Relaxed structures from a DFT study of the surface groups on AlN(0001), with NH2 on three in four of the top Al atoms and NH3 on the rest

They can include metastable forms, forms that only their symmetry keeps from distorting, and reference structures, such as a clean host or a free molecule. Many lattices were held, and may come from another functional. Learned potentials proposed many of the starting structures, and made any amorphous part.

A slab (48 Al, 36 H and 60 N atoms), relaxed in r2SCAN+rVV10 with the first 57 atoms held:
144
Lattice="10.7517 0 0 -5.3759 9.3113 0 0 0 22" pbc="T T F"
H 1.787 0.009 4.75
H -0.886 1.552 4.75
H 1.786 3.095 4.75
H 7.163 3.113 4.75
H 4.49 4.656 4.75
H 1.787 6.216 4.75
H 7.163 6.199 4.75
H -0.885 7.759 4.75
H 1.787 9.303 4.75
N 7.169 0.002 5.772
N 4.48 1.552 5.773
N 9.854 1.552 5.772
N 1.793 3.105 5.772
N 7.169 3.103 5.772
N -0.896 4.656 5.773
N 4.478 4.656 5.772
N -3.583 6.209 5.773
N 1.793 6.206 5.772
N -0.897 7.759 5.773
N 4.48 7.759 5.773
N -3.583 9.31 5.773
Al 3.621 0.063 6.337
Al 6.199 1.552 6.337
Al 3.62 3.041 6.337
Al -1.755 3.167 6.337
Al 0.823 4.656 6.337
Al -1.755 6.144 6.337
Al 3.62 6.271 6.337
Al 6.199 7.759 6.337
Al 3.621 9.248 6.337
Al 0.896 1.552 6.367
Al 6.272 4.656 6.367
Al 0.896 7.76 6.367
N 3.584 0 8.232
N 8.96 0 8.232
N 0.896 1.552 8.232
N 6.272 1.552 8.232
N -1.792 3.104 8.232
N 3.584 3.104 8.232
N 0.896 4.656 8.232
N 6.272 4.656 8.232
N -1.792 6.207 8.232
N 3.584 6.207 8.232
N -4.48 7.759 8.232
N 0.896 7.759 8.232
Al 1.792 0 8.82
Al 7.168 0 8.82
Al -0.896 1.552 8.82
Al 4.48 1.552 8.82
Al 1.792 3.104 8.82
Al 7.168 3.104 8.82
Al -0.896 4.656 8.82
Al 4.48 4.656 8.82
Al -3.584 6.207 8.82
Al 1.792 6.207 8.82
Al -0.896 7.759 8.82
Al 4.48 7.759 8.82
N 1.791 0.007 10.695
N -0.892 1.549 10.701
N 4.48 1.554 10.707
N 1.786 3.103 10.7
N 7.169 3.108 10.701
N -0.894 4.654 10.707
N 4.483 4.651 10.7
N 1.794 6.213 10.7
N 7.162 6.203 10.695
N -0.889 7.757 10.695
N 4.478 7.759 10.707
N 1.787 9.31 10.701
Al 8.953 0.003 11.314
Al 0.896 1.553 11.331
Al 6.278 1.556 11.314
Al 3.575 3.107 11.314
Al 8.96 3.096 11.314
Al 0.903 4.661 11.314
Al 6.271 4.654 11.331
Al -1.798 6.211 11.301
Al 3.585 6.199 11.314
Al -4.473 7.763 11.301
Al 0.897 7.759 11.331
Al -1.792 9.304 11.301
N 0.896 1.553 13.208
N 6.275 1.564 13.197
N -1.783 3.095 13.197
N 3.564 3.099 13.198
N 0.902 4.675 13.198
N 6.27 4.655 13.208
N -1.806 6.212 13.174
N 3.598 6.192 13.198
N -4.469 7.769 13.175
N 0.897 7.758 13.208
N -1.789 9.297 13.175
N 3.572 9.307 13.197
Al 4.474 1.544 13.715
Al -0.9 4.664 13.715
Al 4.49 7.758 13.715
Al 1.802 0.004 13.81
Al 7.154 0.005 13.833
Al 9.858 1.537 13.833
Al 1.768 3.11 13.83
Al 7.179 3.113 13.833
Al 4.486 4.631 13.83
Al 1.81 6.225 13.83
Al 7.159 6.214 13.81
Al -0.897 7.748 13.81
N 4.421 1.465 15.644
N -0.941 4.749 15.644
N 4.583 7.751 15.644
N 1.877 0.103 15.671
N 7.004 0.055 15.677
N 9.889 1.382 15.677
N 1.579 3.163 15.673
N 7.298 3.218 15.677
N 4.534 4.44 15.673
N 7.036 6.231 15.671
N 1.95 6.362 15.673
N -0.85 7.634 15.671
H 3.515 1.021 15.916
H -0.873 5.755 15.917
H 5.421 7.189 15.917
H 1.023 0.563 15.985
H 5.211 0.882 15.953
H 4.515 2.417 16.013
H -0.164 4.191 16.012
H -1.841 4.356 15.953
H 7.063 5.261 15.986
H 3.712 7.357 16.012
H -0.024 8.143 15.986
H 4.693 8.727 15.953
H 1.788 4.034 16.143
H 3.675 4.186 16.142
H 2.599 5.745 16.143
H -2.931 6.661 16.148
H -1.616 8.097 16.148
H -3.517 8.519 16.148
H 7.178 0.919 16.17
H 9.054 1.101 16.169
H -0.353 2.078 16.208
H 7.957 2.634 16.171
H 6.44 3.315 16.207
H 1.975 8.576 16.207
H 1.888 2.392 16.25
H 5.047 5.094 16.251
H 1.127 6.479 16.25

A slab (48 Al, 36 H and 60 N atoms), relaxed in rev-vdW-DF2 with the first 57 atoms held:
144
Lattice="10.7517 0 0 -5.3759 9.3113 0 0 0 22" pbc="T T F"
H 1.787 0.009 4.75
H -0.886 1.552 4.75
H 1.786 3.095 4.75
H 7.163 3.113 4.75
H 4.49 4.656 4.75
H 1.787 6.216 4.75
H 7.163 6.199 4.75
H -0.885 7.759 4.75
H 1.787 9.303 4.75
N 7.169 0.002 5.772
N 4.48 1.552 5.773
N 9.854 1.552 5.772
N 1.793 3.105 5.772
N 7.169 3.103 5.772
N -0.896 4.656 5.773
N 4.478 4.656 5.772
N -3.583 6.209 5.773
N 1.793 6.206 5.772
N -0.897 7.759 5.773
N 4.48 7.759 5.773
N -3.583 9.31 5.773
Al 3.621 0.063 6.337
Al 6.199 1.552 6.337
Al 3.62 3.041 6.337
Al -1.755 3.167 6.337
Al 0.823 4.656 6.337
Al -1.755 6.144 6.337
Al 3.62 6.271 6.337
Al 6.199 7.759 6.337
Al 3.621 9.248 6.337
Al 0.896 1.552 6.367
Al 6.272 4.656 6.367
Al 0.896 7.76 6.367
N 3.584 0 8.232
N 8.96 0 8.232
N 0.896 1.552 8.232
N 6.272 1.552 8.232
N -1.792 3.104 8.232
N 3.584 3.104 8.232
N 0.896 4.656 8.232
N 6.272 4.656 8.232
N -1.792 6.207 8.232
N 3.584 6.207 8.232
N -4.48 7.759 8.232
N 0.896 7.759 8.232
Al 1.792 0 8.82
Al 7.168 0 8.82
Al -0.896 1.552 8.82
Al 4.48 1.552 8.82
Al 1.792 3.104 8.82
Al 7.168 3.104 8.82
Al -0.896 4.656 8.82
Al 4.48 4.656 8.82
Al -3.584 6.207 8.82
Al 1.792 6.207 8.82
Al -0.896 7.759 8.82
Al 4.48 7.759 8.82
N 1.791 0.007 10.708
N -0.892 1.548 10.714
N 4.48 1.554 10.72
N 1.786 3.103 10.714
N 7.169 3.109 10.714
N -0.894 4.654 10.72
N 4.483 4.651 10.714
N 1.794 6.213 10.714
N 7.162 6.203 10.708
N -0.889 7.757 10.708
N 4.478 7.759 10.72
N 1.787 9.31 10.714
Al 8.953 0.003 11.339
Al 6.278 1.556 11.339
Al 3.575 3.106 11.34
Al 8.961 3.096 11.339
Al 0.903 4.662 11.34
Al -1.798 6.211 11.325
Al 3.586 6.199 11.34
Al -4.473 7.763 11.325
Al -1.792 9.304 11.325
Al 0.895 1.554 11.356
Al 6.271 4.654 11.356
Al 0.898 7.759 11.356
N 0.895 1.554 13.246
N 6.276 1.565 13.235
N -1.783 3.094 13.235
N 3.563 3.099 13.237
N 0.903 4.676 13.237
N 6.27 4.654 13.246
N -1.806 6.212 13.211
N 3.598 6.191 13.237
N -4.469 7.769 13.211
N 0.898 7.759 13.246
N -1.789 9.297 13.211
N 3.571 9.308 13.235
Al 4.474 1.544 13.765
Al -0.9 4.665 13.765
Al 4.49 7.758 13.765
Al 1.803 0.004 13.858
Al 7.154 0.006 13.883
Al 9.858 1.537 13.883
Al 1.767 3.111 13.88
Al 7.18 3.113 13.883
Al 4.486 4.63 13.88
Al 1.811 6.225 13.88
Al 7.159 6.214 13.858
Al -0.898 7.748 13.858
N 1.881 0.109 15.731
N 6.996 0.052 15.74
N 9.896 1.377 15.74
N 4.423 1.466 15.706
N 1.568 3.168 15.736
N 7.299 3.226 15.74
N 4.536 4.429 15.736
N -0.942 4.747 15.706
N 7.029 6.23 15.731
N 1.96 6.369 15.736
N -0.846 7.628 15.731
N 4.582 7.753 15.706
H 1.013 0.566 16.046
H 5.219 0.874 16.017
H 3.506 1.022 15.983
H -1.853 4.355 16.017
H 7.067 5.25 16.046
H -0.867 5.763 15.983
H 5.425 7.18 15.983
H -0.016 8.15 16.046
H 4.697 8.738 16.017
H 4.526 2.428 16.075
H -0.16 4.177 16.074
H 3.698 7.361 16.074
H 7.183 0.921 16.239
H 9.05 1.103 16.237
H 7.958 2.63 16.238
H 1.789 4.046 16.208
H 3.665 4.181 16.207
H 2.609 5.739 16.208
H -2.934 6.669 16.214
H -1.62 8.091 16.214
H -3.509 8.518 16.214
H -0.344 2.089 16.266
H 1.889 2.388 16.313
H 6.426 3.315 16.265
H 5.05 5.097 16.313
H 1.123 6.48 16.313
H 1.981 8.563 16.265

A slab (48 Al, 36 H and 60 N atoms), relaxed in PBEsol with the first 57 atoms held:
144
Lattice="10.7517 0 0 -5.3759 9.3113 0 0 0 22" pbc="T T F"
H 1.787 0.009 4.75
H -0.886 1.552 4.75
H 1.786 3.095 4.75
H 7.163 3.113 4.75
H 4.49 4.656 4.75
H 1.787 6.216 4.75
H 7.163 6.199 4.75
H -0.885 7.759 4.75
H 1.787 9.303 4.75
N 7.169 0.002 5.772
N 4.48 1.552 5.773
N 9.854 1.552 5.772
N 1.793 3.105 5.772
N 7.169 3.103 5.772
N -0.896 4.656 5.773
N 4.478 4.656 5.772
N -3.583 6.209 5.773
N 1.793 6.206 5.772
N -0.897 7.759 5.773
N 4.48 7.759 5.773
N -3.583 9.31 5.773
Al 3.621 0.063 6.337
Al 6.199 1.552 6.337
Al 3.62 3.041 6.337
Al -1.755 3.167 6.337
Al 0.823 4.656 6.337
Al -1.755 6.144 6.337
Al 3.62 6.271 6.337
Al 6.199 7.759 6.337
Al 3.621 9.248 6.337
Al 0.896 1.552 6.367
Al 6.272 4.656 6.367
Al 0.896 7.76 6.367
N 3.584 0 8.232
N 8.96 0 8.232
N 0.896 1.552 8.232
N 6.272 1.552 8.232
N -1.792 3.104 8.232
N 3.584 3.104 8.232
N 0.896 4.656 8.232
N 6.272 4.656 8.232
N -1.792 6.207 8.232
N 3.584 6.207 8.232
N -4.48 7.759 8.232
N 0.896 7.759 8.232
Al 1.792 0 8.82
Al 7.168 0 8.82
Al -0.896 1.552 8.82
Al 4.48 1.552 8.82
Al 1.792 3.104 8.82
Al 7.168 3.104 8.82
Al -0.896 4.656 8.82
Al 4.48 4.656 8.82
Al -3.584 6.207 8.82
Al 1.792 6.207 8.82
Al -0.896 7.759 8.82
Al 4.48 7.759 8.82
N 1.792 0.009 10.701
N -0.892 1.547 10.708
N 4.48 1.554 10.714
N 1.785 3.103 10.707
N 7.17 3.109 10.708
N 4.484 4.65 10.707
N -0.894 4.654 10.714
N 1.795 6.214 10.707
N 7.161 6.203 10.701
N -0.888 7.756 10.701
N 4.478 7.759 10.714
N 1.786 9.31 10.708
Al 8.952 0.002 11.328
Al 0.896 1.554 11.344
Al 6.278 1.558 11.328
Al 3.574 3.106 11.328
Al 8.962 3.096 11.328
Al 0.903 4.663 11.328
Al 6.271 4.654 11.344
Al -1.799 6.211 11.312
Al 3.587 6.198 11.328
Al -4.473 7.764 11.312
Al 0.898 7.759 11.344
Al -1.791 9.303 11.313
N 0.896 1.554 13.228
N 6.276 1.569 13.218
N -1.779 3.091 13.217
N 3.558 3.097 13.219
N 0.904 4.681 13.219
N 6.27 4.654 13.228
N -1.81 6.211 13.192
N 3.603 6.188 13.219
N -4.467 7.773 13.192
N 0.898 7.758 13.228
N -1.786 9.294 13.192
N 3.567 9.306 13.218
Al 4.473 1.542 13.742
Al -0.901 4.666 13.742
Al 4.491 7.758 13.742
Al 1.807 0.006 13.833
Al 7.155 6.217 13.833
Al -0.898 7.743 13.833
Al 7.15 0.007 13.857
Al 9.858 1.533 13.857
Al 1.762 3.114 13.856
Al 7.183 3.116 13.857
Al 4.486 4.625 13.856
Al 1.816 6.228 13.856
N 1.893 0.126 15.703
N 6.97 0.056 15.711
N 9.906 1.352 15.711
N 4.418 1.458 15.671
N 1.541 3.18 15.708
N 7.314 3.247 15.711
N 4.538 4.399 15.708
N -0.946 4.755 15.67
N 7.007 6.233 15.703
N 1.983 6.386 15.708
N -0.837 7.608 15.703
N 4.591 7.753 15.671
H 3.488 1.015 15.936
H -0.866 5.782 15.936
H 5.44 7.17 15.936
H 1.006 0.57 16.001
H 5.22 0.857 15.97
H 4.53 2.428 16.03
H -0.161 4.173 16.028
H -1.867 4.36 15.969
H 7.064 5.243 16.001
H 3.695 7.364 16.028
H -0.01 8.154 16.001
H 4.711 8.748 15.97
H 7.174 0.931 16.198
H 9.045 1.093 16.197
H -0.338 2.082 16.223
H 7.968 2.632 16.2
H 6.426 3.321 16.221
H 1.775 4.067 16.164
H 3.653 4.159 16.162
H 2.634 5.74 16.163
H -2.952 6.673 16.182
H -1.616 8.074 16.181
H -3.497 8.53 16.181
H 1.973 8.563 16.223
H 1.879 2.401 16.282
H 5.044 5.08 16.282
H 1.139 6.48 16.281
